Relaxed structures from a DFT study of the reaction SiH4* → SiH3* + H* on Si-terminated tetragonal MoSi2(112) precovered with 4.0 N(CH3)2 per nm²

They can include metastable forms and reference structures, such as a clean host or a free molecule. Learned potentials proposed many of the starting structures, and made any amorphous part.

A slab (C10H30Mo24N5Si60), relaxed in rev-vdW-DF2 with the first 48 atoms held:
129
Lattice="12.8556 0 0 -3.222 9.6417 0 0 0 27.5" pbc="T T F"
Si 3.178 3.18 6
Si 9.606 3.18 6
Si -0.039 6.394 6
Si 6.389 6.394 6
Si 3.172 9.608 6
Si 9.6 9.608 6
Si 5.609 2.397 6.673
Si 12.036 2.397 6.673
Si 2.392 5.611 6.673
Si 8.82 5.611 6.673
Si -0.825 8.825 6.673
Si 5.603 8.825 6.673
Mo 1.581 1.583 7.321
Mo 8.009 1.583 7.321
Mo 4.793 4.797 7.321
Mo 11.22 4.797 7.321
Mo 1.576 8.011 7.321
Mo 8.004 8.011 7.321
Si 3.982 0.769 7.968
Si 10.41 0.769 7.968
Si 0.765 3.983 7.968
Si 7.193 3.983 7.968
Si 3.977 7.197 7.968
Si 10.404 7.197 7.968
Si 3.196 3.199 8.641
Si 9.624 3.199 8.641
Si -0.02 6.413 8.641
Si 6.407 6.413 8.641
Si 3.191 9.627 8.641
Si 9.619 9.627 8.641
Mo 5.597 2.385 9.289
Mo 12.024 2.385 9.289
Mo 2.38 5.599 9.289
Mo 8.808 5.599 9.289
Mo -0.836 8.813 9.289
Mo 5.591 8.813 9.289
Si 1.57 1.571 9.937
Si 7.997 1.571 9.937
Si 4.781 4.785 9.937
Si 11.209 4.785 9.937
Si 1.564 7.999 9.937
Si 7.992 7.999 9.937
Si 4 0.787 10.609
Si 10.428 0.787 10.609
Si 0.784 4.001 10.609
Si 7.212 4.001 10.609
Si 3.995 7.215 10.609
Si 10.423 7.215 10.609
Mo 9.62 9.621 11.235
Mo 3.197 3.195 11.261
Mo 9.623 3.198 11.254
Mo -0.02 6.413 11.253
Mo 6.414 6.412 11.256
Mo 3.182 9.629 11.253
Si -0.814 8.834 11.847
Si 5.618 2.401 11.868
Si 12.041 2.404 11.86
Si 2.396 5.622 11.867
Si 8.821 5.613 11.864
Si 5.602 8.842 11.873
Si 1.571 1.577 12.744
Si 1.588 8.001 12.749
Si 8.018 7.999 12.728
Si 8.001 1.558 12.794
Si 4.79 4.793 12.765
Si 11.216 4.785 12.756
Mo 10.458 0.798 13.133
Mo 0.784 4 13.129
Mo 7.217 4.002 13.143
Mo -2.413 7.226 13.135
Mo 4.011 7.225 13.123
Mo 4.021 0.814 13.175
Si 9.617 3.132 13.834
Si 3.159 3.175 13.844
Si -0.009 6.343 13.842
Si 6.417 6.35 13.835
Si 9.601 9.582 13.811
Si 3.189 9.561 13.853
Si -0.76 8.819 14.298
Si -0.666 2.354 14.48
Si 5.723 2.416 14.509
Si 9.032 5.493 14.466
Si 2.561 5.565 14.472
Si 5.884 8.707 14.47
H 1.574 7.628 16.136
H 8.884 1.223 16.23
N -0.546 2.241 16.211
N 9.087 5.619 16.216
N 2.549 5.758 16.216
H 8.524 7.654 16.191
N 5.801 8.761 16.219
N 5.634 2.409 16.25
H 0.642 3.971 16.332
H 11.222 0.442 16.397
H 4.178 0.893 16.353
H 7.036 3.969 16.437
H 5.797 6.673 16.528
H 9.692 3.631 16.59
H 3.701 4.045 16.593
C 8.58 0.357 16.839
C 1.771 6.809 16.845
C 9.07 6.941 16.825
H 7.475 0.382 16.936
C 11.867 1.102 16.992
C 4.811 1.496 17.02
C 0.326 3.124 16.959
H 10.094 7.342 16.987
C 5.478 7.6 17.028
C 6.47 3.27 17.069
C 9.709 4.622 17.068
C 3.196 4.853 17.142
H 0.793 6.436 17.219
H 4.392 7.53 17.223
H 1.232 2.585 17.302
H 10.768 4.872 17.283
H -0.121 0.51 17.351
H 5.432 0.807 17.628
H 4.153 2.049 17.719
H 7.187 2.678 17.672
H 3.957 5.38 17.748
H 2.316 7.235 17.708
H 9.015 0.465 17.849
H 5.855 3.86 17.775
H 2.474 4.401 17.849
H 8.562 6.895 17.806
H 11.301 1.436 17.883
H -0.188 3.519 17.857
H 9.174 4.553 18.034
H 6 7.66 18.002
